Relaxed surfaces of TaC6Zr6Bi2In3 (P-3m1)

Miller indices refer to the conventional cell with roughly a = 3.3 Å, c = 33.3 Å. A slab's termination, or an adsorbate's site, needn't be the most stable one. Unless it was free, the lattice is the bulk crystal's, which may come from another functional.

A (0001) slab (2 Bi, 6 C, 3 In, 1 Ta and 6 Zr atoms), relaxed in r2SCAN+rVV10 with the first 13 atoms held:
18
Lattice="3.3163 0 0 -1.6582 2.872 0 0 0 44.889" pbc="T T F"
In 1.658 0.957 12.976
Bi 1.658 0.957 16.464
Zr 0 0 19.001
C 0 1.915 20.183
Zr 1.658 0.957 21.637
C 0 0 22.963
Zr 0 1.915 24.294
C 1.658 0.957 25.709
Ta 0 0 26.927
C 0 1.915 28.144
Zr 1.658 0.957 29.559
C 0 0 30.89
Zr 0 1.915 32.217
In 0 1.915 7.57
In 0 0 10.261
C 1.658 0.957 33.674
Zr 0 0 34.853
Bi 0 1.915 37.398

A (01-13) slab (8 Bi, 24 C, 12 In, 4 Ta and 24 Zr atoms), relaxed in r2SCAN+rVV10 with the first 27 atoms held:
72
Lattice="3.3163 0 0 -1.6582 34.4709 0 0 0 26.0203" pbc="T T F"
Zr 0 27.515 11.066
C 1.658 0.017 11.243
Zr 1.658 6.797 11.471
In 1.658 21.442 11.645
C 1.658 28.899 11.697
Ta 0 1.436 11.866
C 0 8.443 12.034
In 0 15.9 12.087
Zr 0 30.545 12.261
C 1.658 2.854 12.489
Zr 1.658 9.827 12.666
C 1.658 32.069 12.857
Bi 0 12.523 12.959
Zr 0 4.464 13.062
In 0 19.03 13.256
Zr 0 33.597 13.451
Bi 0 25.537 13.554
C 1.658 5.991 13.656
Zr 1.658 28.233 13.847
C 0 0.735 14.024
Zr 0 7.515 14.251
In 0 22.16 14.426
C 0 29.617 14.478
Ta 1.658 2.154 14.647
C 1.658 9.161 14.815
In 1.658 16.618 14.868
Zr 1.658 31.263 15.042
Bi 0 24.369 7.361
Zr 0 3.043 7.715
In 0 18.282 7.981
Zr 0 32.367 8.043
C 1.658 4.451 8.099
Zr 1.658 26.825 8.305
C 1.658 33.802 8.547
Zr 0 6.058 8.776
In 0 21.26 8.832
C 0 28.166 8.888
C 1.658 7.638 9.25
Ta 1.658 0.694 9.281
In 1.658 15.374 9.434
Zr 1.658 29.775 9.492
C 0 2.173 9.749
Zr 0 9.035 9.831
Bi 1.658 11.704 9.921
C 0 31.368 10.002
Zr 1.658 3.711 10.35
Bi 1.658 24.779 10.59
In 1.658 18.489 10.651
Zr 1.658 32.834 10.729
C 0 5.293 10.857
C 0 3.61 15.246
Zr 0 10.58 15.441
C 0 32.753 15.635
Zr 1.658 5.227 15.915
Bi 1.658 13.291 15.953
In 1.658 19.565 16.097
Zr 1.658 34.322 16.293
C 0 6.837 16.447
Bi 1.658 26.293 16.578
C 1.658 1.445 16.665
Zr 0 28.979 16.657
Zr 1.658 8.27 16.938
In 1.658 22.921 16.985
Ta 0 2.9 17.215
C 1.658 30.27 17.199
C 0 9.922 17.623
In 0 16.821 17.625
C 1.658 4.005 17.766
Zr 0 31.975 17.815
Zr 1.658 11.23 18.222
C 1.658 33.226 18.205
Bi 0 13.692 19.156

A (01-13) slab (8 Bi, 24 C, 12 In, 4 Ta and 24 Zr atoms), relaxed in r2SCAN+rVV10 with the first 26 atoms held:
72
Lattice="3.3163 0 0 -1.6582 34.4709 0 0 0 25.9288" pbc="T T F"
C 0 33.053 11.049
Zr 1.658 5.361 11.276
In 1.658 20.006 11.45
C 1.658 27.463 11.503
Ta 0 0 11.671
C 0 7.008 11.84
In 0 14.464 11.892
Zr 0 29.11 12.067
C 1.658 1.418 12.294
Zr 1.658 8.392 12.471
C 1.658 30.633 12.662
Bi 0 11.088 12.764
Zr 0 3.028 12.867
In 0 17.594 13.062
Zr 0 32.161 13.256
Bi 0 24.101 13.359
C 1.658 4.556 13.461
Zr 1.658 26.797 13.652
C 1.658 33.771 13.83
Zr 0 6.079 14.057
In 0 20.724 14.231
C 0 28.181 14.284
Ta 1.658 0.718 14.452
C 1.658 7.726 14.621
In 1.658 15.182 14.673
Zr 1.658 29.827 14.847
Bi 0 22.919 7.172
In 0 16.838 7.785
Zr 0 30.954 7.854
C 1.658 3.361 8.121
Zr 1.658 25.373 8.123
C 1.658 32.349 8.35
Zr 0 4.631 8.496
In 0 19.816 8.637
C 0 26.717 8.701
C 1.658 6.346 9.113
Ta 0 33.772 9.147
In 1.658 13.961 9.233
Zr 1.658 28.32 9.306
C 0 0.623 9.577
Zr 0 7.637 9.661
Bi 1.658 10.349 9.757
C 0 29.936 9.801
Zr 1.658 2.326 10.01
Bi 1.658 23.325 10.397
In 1.658 17.059 10.457
Zr 1.658 31.39 10.536
C 0 3.863 10.669
Zr 0 26.059 10.888
C 0 2.162 15.039
Zr 0 9.13 15.241
C 0 31.331 15.45
Zr 1.658 3.805 15.58
Bi 1.658 11.855 15.775
In 1.658 18.131 15.903
Zr 1.658 32.869 16.11
C 0 5.255 16.317
Bi 1.658 24.868 16.387
C 1.658 0.106 16.539
Zr 0 27.559 16.468
Zr 1.658 6.863 16.815
In 1.658 21.486 16.787
Ta 0 1.432 16.955
C 1.658 28.85 17.012
C 0 8.457 17.426
In 0 15.387 17.432
Zr 0 30.568 17.625
C 1.658 2.844 17.762
Zr 1.658 9.79 18.027
C 1.658 31.838 17.999
Zr 0 4.236 18.264
Bi 0 12.241 18.973

A (01-12) slab (8 Bi, 24 C, 12 In, 4 Ta and 24 Zr atoms), relaxed in r2SCAN+rVV10 with the first 24 atoms held:
72
Lattice="3.3163 0 0 0 33.8674 0 0 0 26.4637" pbc="T T F"
C 0 3.906 11.144
Ta 0 0 11.817
In 1.658 16.934 11.817
Zr 1.658 28.492 11.77
Zr 1.658 5.376 11.863
C 0 29.961 12.489
C 1.658 1.362 12.554
C 0 6.97 12.56
Bi 1.658 23.394 12.648
In 0 14.398 13.225
In 1.658 19.957 13.239
Zr 0 26.057 13.161
Zr 1.658 31.435 13.207
Zr 0 2.919 13.257
Zr 1.658 8.298 13.303
Bi 0 10.96 13.816
C 1.658 27.384 13.904
C 0 32.992 13.91
C 1.658 4.393 13.975
Ta 1.658 0.487 14.647
In 0 17.421 14.647
Zr 0 28.979 14.601
Zr 0 5.863 14.693
C 1.658 30.448 15.319
Zr 0 25.289 7.44
Zr 0 1.9 7.852
Bi 0 9.92 8.042
In 0 13.053 8.098
C 1.658 26.457 8.134
C 1.658 3.284 8.319
C 0 32.271 8.502
Zr 0 4.827 9.12
In 0 16.715 9.105
Zr 0 27.982 9.058
Ta 1.658 33.284 9.147
Bi 0 22.95 9.181
C 1.658 6.362 9.72
C 1.658 29.379 9.655
C 0 0.968 9.819
Zr 0 7.727 10.328
Zr 1.658 25.5 10.304
Zr 0 30.913 10.293
Zr 1.658 2.382 10.519
In 0 19.663 10.461
In 1.658 14.018 10.611
Bi 1.658 10.484 10.912
C 0 26.884 11.045
C 1.658 32.483 11.093
C 0 1.871 15.371
C 1.658 7.47 15.418
Bi 0 23.87 15.551
In 0 20.337 15.853
Zr 0 31.972 15.945
In 1.658 14.692 16.003
Zr 1.658 26.627 16.136
Zr 1.658 3.442 16.171
Zr 0 8.855 16.159
C 1.658 33.387 16.645
C 0 27.993 16.744
C 0 4.975 16.808
Ta 0 1.071 17.317
Bi 1.658 11.405 17.283
Zr 1.658 29.527 17.343
Zr 1.658 6.372 17.406
In 1.658 17.64 17.359
C 1.658 2.084 17.961
C 0 31.071 18.145
C 0 7.897 18.33
In 1.658 21.302 18.366
Bi 1.658 24.434 18.421
Zr 1.658 32.455 18.612
Zr 1.658 9.065 19.024

A (01-11) slab (8 Bi, 24 C, 12 In, 4 Ta and 24 Zr atoms), relaxed in r2SCAN+rVV10 with the first 27 atoms held:
72
Lattice="3.3163 0 0 -1.6582 33.5001 0 0 0 26.2666" pbc="T T F"
In 1.658 19.765 11.104
C 0 29.797 11.202
Zr 0 5.599 11.362
Zr 0 25.85 11.541
C 0 1.541 11.711
Zr 1.658 31.205 12.041
C 1.658 7.129 12.191
In 0 17.119 12.292
C 1.658 27.11 12.394
Zr 1.658 3.034 12.544
C 0 32.697 12.874
Zr 0 8.389 13.044
Zr 0 28.64 13.223
C 0 4.442 13.383
In 1.658 14.473 13.481
Ta 0 0.492 13.723
Bi 0 23.487 13.666
Bi 1.658 10.998 13.78
In 0 20.012 13.965
C 1.658 30.043 14.063
Zr 1.658 5.845 14.223
Zr 1.658 26.096 14.403
C 1.658 1.788 14.573
Zr 0 31.451 14.903
C 0 7.375 15.053
In 1.658 17.366 15.154
C 0 27.356 15.255
Bi 0 25.584 5.955
In 0 22.701 7.464
Zr 0 28.175 7.652
C 0 4.121 7.937
Bi 1.658 10.552 7.966
In 1.658 13.665 8.284
C 1.658 29.513 8.297
Ta 0 0.005 8.396
Zr 1.658 5.317 8.476
Zr 1.658 25.616 8.645
C 1.658 1.155 8.914
Zr 0 30.883 9.216
C 0 6.888 9.39
In 1.658 16.988 9.477
C 0 26.89 9.51
Zr 0 2.84 9.646
Zr 1.658 8.099 10.068
C 1.658 32.416 10.075
Zr 1.658 28.352 10.392
C 1.658 4.201 10.52
Bi 1.658 23.262 10.484
Bi 0 10.813 10.866
In 0 14.29 10.87
Ta 1.658 0.274 10.981
Zr 0 3.253 15.351
C 1.658 32.926 15.694
Zr 1.658 8.695 15.909
Zr 1.658 28.908 16.205
C 1.658 4.653 16.319
In 0 14.553 16.311
Ta 1.658 0.66 16.581
In 1.658 20.464 16.588
Bi 1.658 23.659 16.734
C 0 30.326 16.863
Zr 0 6.152 16.993
Bi 0 11.16 17.269
Zr 0 26.337 17.312
C 0 2.12 17.367
Zr 1.658 31.769 17.709
In 0 17.792 17.818
C 1.658 27.389 17.908
C 1.658 7.552 17.987
Zr 1.658 3.345 18.073
C 0 33.06 18.252
Zr 0 8.673 18.781
